Relaxed structures from a DFT study of a free-standing 0.49 nm diameter [110] nanowire of RhAl (Pm-3m); 6 atoms per repeat

They can include metastable forms, forms that only their symmetry keeps from distorting, and reference structures, such as a clean host or a free molecule. Many lattices were held, and may come from another functional.

A wire (3 Al and 3 Rh atoms), relaxed in PBEsol:
6
Lattice="4.2107 0 0 0 15.7 0 0 -7.85 13.5966" pbc="T F F"
Al 2.105 3.312 4.808
Rh 0 3.214 6.031
Rh 2.105 5.235 6.216
Al 0 5.229 7.403
Al 2.105 3.232 7.575
Rh 0 3.328 8.757

A wire (3 Al and 3 Rh atoms), relaxed in r2SCAN:
6
Lattice="4.2107 0 0 0 15.7 0 0 -7.85 13.5966" pbc="T F F"
Al 2.105 3.325 4.819
Rh 0 3.189 6.018
Rh 2.105 5.261 6.212
Al 0 5.194 7.389
Al 2.105 3.256 7.575
Rh 0 3.325 8.777
